Relaxed surfaces of GaTiO3 (P-3)

Miller indices refer to the conventional cell with roughly a = 5.0 Å, c = 6.1 Å. A slab's termination, or an adsorbate's site, needn't be the most stable one. Unless it was free, the lattice is the bulk crystal's, which may come from another functional.

A (11-20) slab (10 Ga, 30 O and 10 Ti atoms), relaxed in r2SCAN:
50
Lattice="6.1261 0 0 0 8.707 0 0 0 26.4932" pbc="T T F"
O 0.888 4.353 7.317
O 1.033 1.51 7.401
O 1.03 7.199 7.399
Ti 0.265 2.898 8.228
Ti 0.267 5.808 8.227
Ga 1.725 8.706 8.154
Ga 4.101 0.004 8.713
O 5.118 4.354 8.936
O 5.079 1.534 9.116
O 5.077 7.176 9.115
O 1.148 2.857 9.876
O 1.147 5.851 9.875
O 1.063 8.706 9.997
Ga 4.338 4.353 10.615
Ti 0.019 1.448 10.738
Ti 6.121 7.249 10.741
Ga 1.949 4.355 10.8
O 5.039 0 11.476
O 5.118 2.868 11.582
O 5.119 5.838 11.583
O 1.05 1.495 12.397
O 1.052 7.212 12.397
O 1.078 4.354 12.488
Ti 6.11 2.908 13.242
Ga 4.262 8.706 13.24
Ga 1.864 0.001 13.253
Ti 0.016 5.799 13.252
O 5.048 4.353 14.005
O 5.074 1.495 14.096
O 5.076 7.212 14.096
O 1.008 2.869 14.91
O 1.009 5.839 14.911
O 1.087 0 15.017
Ga 4.177 4.352 15.693
Ti 0.005 1.458 15.752
Ti 6.107 7.259 15.755
Ga 1.789 4.354 15.879
O 5.063 0.001 16.496
O 4.979 2.856 16.618
O 4.978 5.85 16.617
O 1.049 1.531 17.378
O 1.047 7.173 17.377
O 1.008 4.353 17.557
Ga 2.025 8.703 17.78
Ga 4.401 0.001 18.339
Ti 5.859 2.899 18.266
Ti 5.861 5.809 18.265
O 5.096 1.508 19.094
O 5.093 7.197 19.092
O 5.238 4.354 19.176

A (2-1-13) slab (14 Ga, 42 O and 14 Ti atoms), relaxed in r2SCAN:
70
Lattice="8.707 0 0 4.3535 9.7153 0 0 0 24.8617" pbc="T T F"
O 8.651 0.678 7.198
O 2.682 0.608 7.372
O 6.032 0.63 7.439
O 8.656 3.18 7.523
Ti 1.419 1.773 7.771
Ti 7.037 2.105 7.87
O 5.704 3.261 8.024
O 2.476 3.431 8.115
Ga 9.679 4.573 8.189
Ga 4.301 8.907 8.206
O 5.843 8.209 8.83
O 8.717 8.297 8.816
O 11.503 8.245 8.919
Ga 4.184 3.104 9.089
Ti 7.31 9.583 9.105
Ti 10.101 9.67 9.092
Ga 8.81 6.528 9.436
O 1.373 1.206 9.506
O 4.271 1.211 9.49
O 7.218 1.36 9.575
O 7.243 6.309 10.458
O 4.326 6.427 10.514
O 10.247 6.365 10.633
Ga 8.675 1.139 10.824
Ti 5.81 7.636 10.766
Ti 11.587 7.75 10.916
Ga 4.285 4.582 10.992
O 7.188 9.013 10.999
O 4.363 8.984 11.05
O 10.2 9.061 11.063
O 5.837 4.391 12.12
O 8.741 4.485 12.132
O 2.838 4.449 12.238
Ga 8.669 8.899 12.171
Ti 7.262 5.754 12.356
Ti 10.152 5.796 12.506
O 5.869 7.101 12.624
Ga 8.745 2.651 12.691
O 8.673 7.065 12.73
O 11.577 7.159 12.741
O 7.214 2.489 13.798
O 4.344 2.566 13.811
O 1.519 2.537 13.862
Ti 5.827 3.8 13.946
Ga 4.422 6.968 13.869
Ga 4.386 0.695 14.038
Ti 2.896 3.914 14.096
O 7.167 5.185 14.229
O 4.381 5.123 14.348
O 10.171 5.241 14.403
O 5.842 0.475 15.287
O 2.981 0.629 15.356
O 8.79 0.624 15.372
Ga 8.604 5.022 15.426
Ti 7.313 1.88 15.77
Ti 1.397 1.967 15.757
Ga 4.523 8.446 15.773
O 5.911 3.305 15.943
O 2.864 3.341 16.032
O 8.697 3.253 16.045
Ga 4.406 2.643 16.656
Ga 7.735 6.977 16.673
O 6.231 8.119 16.747
O 11.71 8.289 16.838
Ti 10.377 9.445 16.992
Ti 2.935 0.062 17.09
O 8.757 8.37 17.339
O 7.028 1.205 17.423
O 1.671 1.227 17.49
O 4.41 1.157 17.664
